Relaxed structures from a DFT study of As on Si's site next to interstitial C in SiC (P63mc); 4H polytype, on the hexagonal site of Si

They can include metastable forms, forms that only their symmetry keeps from distorting, and reference structures, such as a clean host or a free molecule. Many lattices were held, and may come from another functional. Learned potentials proposed many of the starting structures, and made any amorphous part.

A supercell with the defect (1 As, 81 C and 79 Si atoms, net moment 1 μB), relaxed in HSE06:
161
Lattice="-6.1558 10.6622 0 7.6948 -2.6655 -10.0772 -12.3116 -5.3311 0" pbc="T T T"
Si -4.617 -2.652 -10.065
Si -1.531 -2.644 -10.072
Si -6.14 -0.021 -10.067
Si -4.62 2.665 -10.074
Si -7.643 2.575 -9.991
Si 1.487 7.899 -9.994
C -3.077 -5.353 -8.278
C -6.153 -5.331 -8.193
C -7.693 -2.665 -8.188
C -4.613 -2.661 -8.182
C -1.539 -2.66 -8.187
C 1.538 -2.666 -8.191
C 4.612 -2.666 -8.189
C -9.225 0.006 -8.198
C -6.145 -0.004 -8.176
C -3.077 0.003 -8.185
C 0 0.002 -8.185
C 3.078 0 -8.189
C -4.613 2.665 -8.182
C -1.54 2.664 -8.185
C 1.539 2.673 -8.185
C -6.157 5.333 -8.193
C -3.08 5.33 -8.187
C -0.016 5.33 -8.196
C -10.797 2.641 -8.141
C -7.665 2.645 -8.136
Si -4.599 -6.212 -7.587
Si -6.152 -3.555 -7.563
Si -3.079 -3.591 -7.602
Si -0.005 -3.555 -7.565
Si -7.691 -0.888 -7.557
Si -1.544 -0.891 -7.56
Si 1.538 -0.892 -7.567
Si 4.621 -0.888 -7.566
Si -3.076 1.776 -7.554
Si -0.001 1.777 -7.56
Si 3.08 1.778 -7.565
Si -4.622 4.443 -7.558
Si -1.544 4.439 -7.556
Si -7.712 4.451 -7.586
Si 1.536 4.468 -7.584
Si -3.082 7.107 -7.56
Si -4.609 -0.894 -7.549
Si -9.231 1.777 -7.547
Si -6.137 1.767 -7.527
Si -0.019 7.102 -7.539
C -7.697 -6.216 -5.668
C -9.24 -3.552 -5.661
C -3.085 -3.562 -5.688
C -6.164 -3.548 -5.666
C -7.697 -0.879 -5.66
C -4.614 -0.886 -5.655
C -1.544 -0.893 -5.664
C 1.538 -0.898 -5.666
C -10.771 -0.828 -5.713
C -12.323 1.792 -5.66
C -9.229 1.801 -5.663
C -3.072 1.778 -5.657
C 0.008 1.776 -5.655
C -4.617 4.443 -5.661
C -1.536 4.444 -5.66
C -10.778 4.453 -5.677
C -7.697 4.452 -5.676
C -6.158 7.107 -5.666
C -3.08 7.106 -5.662
C -6.145 1.776 -5.641
Si -4.616 -2.668 -5.051
Si -1.552 -2.681 -5.056
Si 0.001 -0.015 -5.066
Si 3.073 -0.007 -5.067
Si 1.543 2.736 -5.119
Si -9.238 5.332 -5.053
Si -6.157 -5.323 -5.047
Si -7.699 -2.657 -5.042
Si -12.316 0.027 -5.045
Si -9.227 0.037 -5.048
Si -6.152 0.002 -5.03
Si -3.075 0.002 -5.036
Si -10.775 2.683 -5.048
Si -7.687 2.684 -5.043
Si -4.608 2.668 -5.032
Si -1.531 2.668 -5.036
Si -6.16 5.331 -5.046
Si -3.076 5.329 -5.037
Si -4.619 7.985 -5.04
Si -1.542 8 -5.042
C -10.756 -2.218 -3.326
C -9.17 -5.447 -3.171
C -7.718 -2.654 -3.154
C -4.627 -2.666 -3.157
C -0.078 -0.138 -3.171
C -12.341 0.096 -3.165
C -9.185 0.122 -3.166
C -13.836 2.657 -3.158
C -10.774 2.694 -3.156
C -7.674 2.707 -3.152
C -12.328 5.344 -3.151
C -9.249 5.326 -3.157
C -6.156 5.332 -3.153
C -7.734 7.947 -3.163
C -6.149 0.007 -3.143
C -3.066 -0.001 -3.145
C -4.603 2.666 -3.144
C -1.509 2.664 -3.149
C -3.073 5.325 -3.146
C -4.618 7.971 -3.143
Si -7.703 -4.43 -2.501
Si -6.159 -1.773 -2.52
Si -3.088 -1.786 -2.522
Si -12.358 -1.644 -2.52
Si -9.167 -1.618 -2.531
Si -13.857 0.913 -2.516
Si -10.77 0.929 -2.524
Si -7.663 0.949 -2.52
Si -4.607 0.889 -2.517
Si -1.532 0.887 -2.498
Si -15.352 3.468 -2.51
Si -3.064 3.549 -2.515
Si -12.312 3.566 -2.519
Si -9.232 3.563 -2.523
Si -6.141 3.567 -2.519
Si -10.78 6.221 -2.523
Si -7.714 6.189 -2.523
Si -4.616 6.197 -2.517
Si -6.208 8.773 -2.516
As -10.78 -4.876 -2.344
C -10.792 -3.107 -2.247
C -6.152 -1.779 -0.625
C -12.353 -1.717 -0.631
C -9.187 -1.715 -0.641
C -13.85 0.889 -0.62
C -10.771 0.9 -0.623
C -7.681 0.91 -0.623
C -4.61 0.887 -0.623
C -1.516 0.876 -0.609
C -15.366 3.506 -0.62
C -3.076 3.545 -0.623
C -12.311 3.557 -0.621
C -9.234 3.553 -0.624
C -6.15 3.556 -0.622
C -13.871 6.214 -0.61
C -10.777 6.218 -0.624
C -7.706 6.197 -0.626
C -4.615 6.204 -0.623
C -6.183 8.825 -0.623
C -9.237 8.879 -0.628
C -10.772 -4.693 -0.419
Si -10.774 -2.731 -0.299
Si -13.839 -2.657 -0.002
Si -7.704 -2.652 -0.004
Si -6.156 0.001 -0.005
Si -3.078 -0.005 -0.001
Si -10.772 2.668 -0.001
Si -7.69 2.674 0
Si -4.615 2.664 -0.003
Si -9.243 5.321 0
Si -6.158 5.325 -0.001
Si -3.072 5.323 -0.001
Si -10.777 7.995 -0.001
Si -7.721 7.964 -0.001
Si -4.613 7.975 -0.003
